Relaxed crystal structures

LiFe2Pt9 (P4/mmm), relaxed in r2SCAN:
{"group": "P4/mmm", "cell": {"a": 3.879, "c": 11.592}, "sites": [["Li", "1a", 0, 0, 0], ["Fe", "2g", 0, 0, 0.3284], ["Pt", "1c", 0.5, 0.5, 0], ["Pt", "2e", 0, 0.5, 0.5], ["Pt", "2h", 0.5, 0.5, 0.3332], ["Pt", "4i", 0, 0.5, 0.1665]]}

LiMn4Pt3 (Pmmm), relaxed in r2SCAN:
{"group": "Pmmm", "cell": {"a": 3.741, "b": 3.871, "c": 7.975}, "sites": [["Mn", "1b", 0.5, 0, 0], ["Mn", "1e", 0, 0.5, 0], ["Mn", "2t", 0.5, 0.5, 0.2622], ["Pt", "2q", 0, 0, 0.2422], ["Li", "1d", 0.5, 0, 0.5], ["Pt", "1g", 0, 0.5, 0.5]]}

LiMn2IrPt2 (P4/mmm), relaxed in r2SCAN:
{"group": "P4/mmm", "cell": {"a": 3.852, "c": 11.363}, "sites": [["Mn", "2f", 0, 0.5, 0], ["Mn", "2h", 0.5, 0.5, 0.1761], ["Ir", "2g", 0, 0, 0.1602], ["Pt", "4i", 0, 0.5, 0.3376], ["Li", "1b", 0, 0, 0.5], ["Li", "1d", 0.5, 0.5, 0.5]]}

LiMnPt2 (P4/mmm), relaxed in r2SCAN:
{"group": "P4/mmm", "cell": {"a": 2.817, "c": 7.045}, "sites": [["Mn", "1a", 0, 0, 0], ["Li", "1b", 0, 0, 0.5], ["Pt", "2h", 0.5, 0.5, 0.2567]]}

LiMn2Pt2Ga (Pmmm), relaxed in r2SCAN:
{"group": "Pmmm", "cell": {"a": 3.669, "b": 5.683, "c": 8.241}, "sites": [["Li", "2m", 0, 0.2468, 0], ["Mn", "4u", 0, 0.2542, 0.327], ["Pt", "2s", 0.5, 0, 0.1698], ["Pt", "2t", 0.5, 0.5, 0.1668], ["Ga", "1d", 0.5, 0, 0.5], ["Ga", "1h", 0.5, 0.5, 0.5]]}

LiMn2RhPt2 (P4/mmm), relaxed in r2SCAN:
{"group": "P4/mmm", "cell": {"a": 3.861, "c": 11.342}, "sites": [["Mn", "2f", 0, 0.5, 0], ["Mn", "2h", 0.5, 0.5, 0.1789], ["Rh", "2g", 0, 0, 0.1595], ["Pt", "4i", 0, 0.5, 0.3384], ["Li", "1b", 0, 0, 0.5], ["Li", "1d", 0.5, 0.5, 0.5]]}

LiMn4Ir2Pt5 (P4/mmm), relaxed in r2SCAN:
{"group": "P4/mmm", "cell": {"a": 3.863, "c": 11.469}, "sites": [["Mn", "2f", 0, 0.5, 0], ["Mn", "2h", 0.5, 0.5, 0.168], ["Ir", "2g", 0, 0, 0.1551], ["Pt", "4i", 0, 0.5, 0.3312], ["Pt", "1b", 0, 0, 0.5], ["Li", "1d", 0.5, 0.5, 0.5]]}

MgMn4Ir2Pt5 (P4/mmm), relaxed in r2SCAN:
{"group": "P4/mmm", "cell": {"a": 3.889, "c": 11.559}, "sites": [["Mn", "2f", 0, 0.5, 0], ["Mn", "2h", 0.5, 0.5, 0.165], ["Ir", "2g", 0, 0, 0.1526], ["Pt", "4i", 0, 0.5, 0.326], ["Pt", "1b", 0, 0, 0.5], ["Mg", "1d", 0.5, 0.5, 0.5]]}

LiMn4Ir2Pt4Cu (P4/mmm), relaxed in r2SCAN:
{"group": "P4/mmm", "cell": {"a": 3.885, "c": 11.086}, "sites": [["Mn", "2f", 0, 0.5, 0], ["Mn", "2h", 0.5, 0.5, 0.1738], ["Ir", "2g", 0, 0, 0.1577], ["Pt", "4i", 0, 0.5, 0.3398], ["Cu", "1b", 0, 0, 0.5], ["Li", "1d", 0.5, 0.5, 0.5]]}

LiMnFeIrPt2 (P4/mmm), relaxed in r2SCAN:
{"group": "P4/mmm", "cell": {"a": 3.825, "c": 11.374}, "sites": [["Mn", "2f", 0, 0.5, 0], ["Fe", "2h", 0.5, 0.5, 0.1761], ["Ir", "2g", 0, 0, 0.1589], ["Pt", "4i", 0, 0.5, 0.3339], ["Li", "1b", 0, 0, 0.5], ["Li", "1d", 0.5, 0.5, 0.5]]}

LiMnPt (P4/mmm), relaxed in r2SCAN:
{"group": "P4/mmm", "cell": {"a": 3.849, "c": 11.674}, "sites": [["Mn", "2f", 0, 0.5, 0], ["Mn", "2h", 0.5, 0.5, 0.1744], ["Pt", "2g", 0, 0, 0.162], ["Li", "4i", 0, 0.5, 0.3488], ["Pt", "1b", 0, 0, 0.5], ["Pt", "1d", 0.5, 0.5, 0.5]]}

LiMn4Ru2Pt4Cu (P4/mmm), relaxed in r2SCAN:
{"group": "P4/mmm", "cell": {"a": 3.926, "c": 10.787}, "sites": [["Mn", "2f", 0, 0.5, 0], ["Mn", "2h", 0.5, 0.5, 0.1721], ["Ru", "2g", 0, 0, 0.1525], ["Pt", "4i", 0, 0.5, 0.3374], ["Cu", "1b", 0, 0, 0.5], ["Li", "1d", 0.5, 0.5, 0.5]]}
